Relaxed structures: P63/mmc MoS2(0001) on Pnma BeAl2O4(100)

8 cells of MoS2(0001) on 3 of BeAl2O4(100), with [1-100] along [010]; the film is strained by +4.3% and −0.7% in the plane and −0.3% along its normal. The learned potential PET-MAD placed the film on the substrate, for up to three pairs of terminations. DFT then relaxed up to 6 Å on each side of the interface, with the rest of the substrate held and the rest of the film rigid, and the same atoms of each slab alone.

The interface (48 Al, 24 Be, 32 Mo, 96 O and 64 S atoms), relaxed in r2SCAN+rVV10:
264
Lattice="0 5.4603 0 -13.2439 0 0 0 0 56" pbc="T T F"
O -9.936 0.085 7.348
O -5.521 0.085 7.348
O -1.106 0.085 7.348
O -9.937 2.645 7.348
O -5.522 2.645 7.348
O -1.108 2.645 7.348
Al -10.753 4.096 7.363
Al -6.339 4.096 7.363
Al -1.924 4.096 7.363
Be -10.69 1.365 7.919
Be -6.275 1.365 7.919
Be -1.861 1.365 7.919
O -12.19 1.364 8.185
O -7.775 1.364 8.185
O -3.361 1.364 8.185
O -12.177 4.095 8.285
O -7.763 4.095 8.285
O -3.348 4.095 8.285
Al -13.2 0.066 8.896
Al -8.785 0.066 8.896
Al -4.371 0.066 8.896
Al -13.2 2.663 8.895
Al -8.785 2.663 8.895
Al -4.37 2.663 8.895
O -9.928 1.365 9.553
O -5.514 1.365 9.553
O -1.099 1.365 9.553
O -9.787 4.095 9.704
O -5.372 4.095 9.704
O -0.958 4.095 9.704
Be -11.326 4.094 9.927
Be -6.912 4.094 9.927
Be -2.497 4.094 9.927
O -12.111 2.83 10.483
O -7.696 2.83 10.483
O -3.281 2.83 10.483
O -12.111 5.359 10.484
O -7.696 5.359 10.484
O -3.281 5.359 10.484
Al -11.047 1.364 11.033
Al -6.632 1.364 11.033
Al -2.217 1.364 11.033
Al -8.855 4.095 11.476
Al -4.44 4.095 11.476
Al -0.026 4.095 11.476
O -9.904 0.083 12.071
O -5.489 0.083 12.071
O -1.075 0.083 12.071
O -9.904 2.647 12.071
O -5.489 2.647 12.071
O -1.075 2.647 12.071
Be -9.121 1.365 12.732
Be -4.706 1.365 12.732
Be -0.291 1.365 12.732
O -11.977 1.365 12.755
O -7.562 1.365 12.755
O -3.148 1.365 12.755
O -12.177 4.095 12.973
O -7.763 4.095 12.973
O -3.348 4.095 12.973
Al -11.037 0 13.603
Al -6.622 0 13.603
Al -2.207 0 13.603
Al -11.037 2.73 13.603
Al -6.622 2.73 13.603
Al -2.207 2.73 13.603
O -9.896 1.365 14.232
O -5.481 1.365 14.232
O -1.067 1.365 14.232
O -10.096 4.095 14.45
O -5.681 4.095 14.45
O -1.267 4.095 14.45
Be -12.953 4.095 14.474
Be -8.538 4.095 14.474
Be -4.123 4.095 14.474
O -12.169 2.813 15.135
O -7.755 2.813 15.135
O -3.34 2.813 15.135
O -12.169 5.377 15.135
O -7.755 5.377 15.135
O -3.34 5.377 15.135
Al -13.222 1.365 15.735
Al -8.807 1.365 15.735
Al -4.392 1.365 15.735
Al -11.014 4.095 16.158
Al -6.6 4.095 16.158
Al -2.185 4.095 16.158
O -9.962 0.083 16.759
O -5.547 0.083 16.759
O -1.133 0.083 16.759
O -9.962 2.647 16.759
O -5.547 2.647 16.759
O -1.133 2.647 16.759
O -12.303 1.365 17.444
Be -10.745 1.365 17.42
O -7.889 1.365 17.444
Be -6.331 1.365 17.42
O -3.474 1.365 17.444
Be -1.916 1.365 17.42
O -12.103 4.095 17.662
O -7.688 4.095 17.662
O -3.274 4.095 17.662
Al -8.829 0 18.291
Al -4.415 0 18.291
Al 0 0 18.291
Al -8.829 2.73 18.291
Al -4.415 2.73 18.291
Al 0 2.73 18.291
O -9.97 1.365 18.921
O -5.555 1.365 18.921
O -1.141 1.365 18.921
O -9.77 4.095 19.139
O -5.355 4.095 19.139
O -0.941 4.095 19.139
Be -11.328 4.095 19.162
Be -6.913 4.095 19.162
Be -2.499 4.095 19.162
O -12.111 2.813 19.823
O -7.697 2.813 19.823
O -3.282 2.813 19.823
O -12.111 5.377 19.823
O -7.697 5.377 19.823
O -3.282 5.377 19.823
Al -11.066 1.365 20.429
Al -6.647 1.365 20.424
Al -2.229 1.365 20.424
Al -8.845 4.095 20.866
Al -4.426 4.095 20.859
Al -0.012 4.094 20.864
O -9.901 0.095 21.432
O -5.487 0.098 21.427
O -1.069 0.094 21.422
O -9.9 2.634 21.433
O -5.487 2.63 21.426
O -1.069 2.634 21.422
Be -9.118 1.364 21.99
Be -4.696 1.364 21.995
Be -0.287 1.363 22.012
O -11.98 1.364 22.164
O -7.572 1.363 22.182
O -3.153 1.363 22.154
O -7.73 4.096 22.35
O -3.315 4.093 22.338
O -12.15 4.092 22.362
Al -11.014 2.78 23.02
Al -6.581 2.788 23.004
Al -2.173 2.785 22.994
Al -11.015 5.407 23.02
Al -6.58 5.4 23.006
Al -2.174 5.403 22.994
O -9.97 1.363 23.635
O -5.551 1.364 23.634
O -1.137 1.363 23.596
O -10.02 4.094 23.745
O -5.585 4.093 23.728
O -1.186 4.094 23.736
Be -12.921 4.094 23.94
Be -8.504 4.094 23.929
Be -4.073 4.093 23.92
O -12.196 2.787 24.54
O -7.751 2.815 24.524
O -3.332 2.799 24.509
O -12.196 5.401 24.534
O -7.75 5.372 24.532
O -3.336 5.386 24.509
Al -8.577 1.364 24.618
Al -13.084 1.363 24.712
Al -4.188 1.364 24.677
S -10.748 1.387 27.149
S -4.236 1.38 27.126
S -0.802 1.381 27.069
S -12.402 4.112 27.135
S -5.874 4.107 27.106
S -2.508 4.103 27.06
S -7.535 1.389 27.186
S -9.145 4.11 27.171
Mo -2.509 0.466 28.587
Mo -4.174 3.243 28.624
Mo -0.853 3.234 28.622
Mo -12.422 0.475 28.659
Mo -9.147 0.474 28.725
Mo -5.861 0.464 28.664
Mo -10.794 3.213 28.704
Mo -7.487 3.221 28.704
S -4.154 1.38 30.141
S -0.876 1.381 30.138
S -10.812 1.373 30.238
S -7.473 1.374 30.239
S -12.475 4.113 30.209
S -5.802 4.11 30.208
S -2.51 4.127 30.154
S -9.143 4.099 30.256
S -12.445 0.522 33.289
S -9.134 0.522 33.289
S -5.824 0.522 33.289
S -2.513 0.522 33.289
S -10.79 3.252 33.289
S -7.479 3.252 33.289
S -4.168 3.252 33.289
S -0.857 3.252 33.289
Mo -10.79 1.418 34.831
Mo -7.479 1.418 34.831
Mo -4.168 1.418 34.831
Mo -0.857 1.418 34.831
Mo -12.445 4.148 34.831
Mo -9.134 4.148 34.831
Mo -5.824 4.148 34.831
Mo -2.513 4.148 34.831
S -12.446 0.521 36.372
S -9.135 0.521 36.372
S -5.824 0.521 36.372
S -2.513 0.521 36.372
S -10.791 3.252 36.372
S -7.48 3.252 36.372
S -4.169 3.252 36.372
S -0.858 3.252 36.372
S -10.794 1.42 39.471
S -7.483 1.42 39.471
S -4.172 1.42 39.471
S -0.861 1.42 39.471
S -12.449 4.15 39.471
S -9.138 4.15 39.471
S -5.827 4.15 39.471
S -2.516 4.15 39.471
Mo -12.449 0.524 41.013
Mo -9.138 0.524 41.013
Mo -5.827 0.524 41.013
Mo -2.516 0.524 41.013
Mo -10.793 3.254 41.013
Mo -7.482 3.254 41.013
Mo -4.171 3.254 41.013
Mo -0.86 3.254 41.013
S -10.794 1.419 42.554
S -7.483 1.419 42.554
S -4.172 1.419 42.554
S -0.861 1.419 42.554
S -12.45 4.15 42.554
S -9.139 4.15 42.554
S -5.827 4.15 42.554
S -2.517 4.15 42.554
S -12.45 0.521 45.602
S -9.139 0.521 45.602
S -5.828 0.521 45.602
S -2.517 0.521 45.602
S -10.794 3.251 45.602
S -7.483 3.251 45.602
S -4.172 3.251 45.602
S -0.861 3.251 45.602
Mo -10.794 1.415 47.144
Mo -7.483 1.415 47.144
Mo -4.172 1.415 47.144
Mo -0.861 1.415 47.144
Mo -12.449 4.145 47.144
Mo -9.138 4.145 47.144
Mo -5.827 4.145 47.144
Mo -2.517 4.145 47.144
S -12.449 0.52 48.684
S -9.138 0.52 48.684
S -5.827 0.52 48.684
S -2.516 0.52 48.684
S -10.793 3.25 48.684
S -7.482 3.25 48.684
S -4.171 3.25 48.684
S -0.86 3.25 48.684

The strained slab of P63/mmc MoS2(0001) alone (32 Mo and 64 S atoms), relaxed in r2SCAN+rVV10:
96
Lattice="0 5.4603 0 -13.2439 0 0 0 0 34.56" pbc="T T F"
S -10.762 1.383 6.504
S -7.451 1.383 6.504
S -4.14 1.383 6.503
S -0.829 1.383 6.503
S -12.418 4.113 6.504
S -9.107 4.113 6.504
S -5.795 4.113 6.504
S -2.485 4.112 6.503
Mo -12.418 0.487 8.04
Mo -9.107 0.488 8.04
Mo -5.795 0.487 8.039
Mo -2.485 0.487 8.039
Mo -10.762 3.218 8.039
Mo -7.451 3.218 8.04
Mo -4.14 3.217 8.04
Mo -0.829 3.217 8.04
S -10.762 1.382 9.576
S -7.451 1.382 9.575
S -4.14 1.382 9.576
S -0.829 1.382 9.576
S -12.418 4.112 9.576
S -9.107 4.112 9.576
S -5.795 4.113 9.576
S -2.485 4.113 9.576
S -12.418 0.479 12.649
S -9.107 0.479 12.649
S -5.796 0.479 12.649
S -2.485 0.479 12.649
S -10.762 3.209 12.649
S -7.451 3.209 12.649
S -4.14 3.209 12.649
S -0.829 3.209 12.649
Mo -10.762 1.375 14.19
Mo -7.451 1.375 14.19
Mo -4.14 1.375 14.19
Mo -0.829 1.375 14.19
Mo -12.418 4.105 14.19
Mo -9.107 4.105 14.19
Mo -5.796 4.105 14.19
Mo -2.485 4.105 14.19
S -12.418 0.479 15.732
S -9.107 0.479 15.732
S -5.796 0.479 15.732
S -2.485 0.479 15.732
S -10.763 3.209 15.732
S -7.452 3.209 15.732
S -4.141 3.209 15.732
S -0.83 3.209 15.732
S -10.766 1.377 18.831
S -7.455 1.377 18.831
S -4.144 1.377 18.831
S -0.833 1.377 18.831
S -12.421 4.107 18.831
S -9.11 4.107 18.831
S -5.799 4.107 18.831
S -2.488 4.107 18.831
Mo -12.421 0.481 20.372
Mo -9.11 0.481 20.372
Mo -5.799 0.481 20.372
Mo -2.488 0.481 20.372
Mo -10.765 3.212 20.372
Mo -7.454 3.212 20.372
Mo -4.143 3.212 20.372
Mo -0.833 3.212 20.372
S -10.766 1.377 21.913
S -7.455 1.377 21.913
S -4.144 1.377 21.913
S -0.833 1.377 21.913
S -12.422 4.107 21.913
S -9.111 4.107 21.913
S -5.8 4.107 21.913
S -2.489 4.107 21.913
S -12.422 0.478 24.961
S -9.111 0.478 24.961
S -5.8 0.478 24.961
S -2.489 0.478 24.961
S -10.766 3.208 24.961
S -7.455 3.208 24.961
S -4.144 3.208 24.961
S -0.833 3.208 24.961
Mo -10.766 1.372 26.503
Mo -7.455 1.372 26.503
Mo -4.144 1.372 26.503
Mo -0.833 1.372 26.503
Mo -12.422 4.102 26.503
Mo -9.111 4.102 26.503
Mo -5.8 4.102 26.503
Mo -2.489 4.102 26.503
S -12.421 0.477 28.043
S -9.11 0.477 28.043
S -5.799 0.477 28.043
S -2.488 0.477 28.043
S -10.765 3.207 28.043
S -7.454 3.207 28.043
S -4.144 3.207 28.043
S -0.833 3.207 28.043
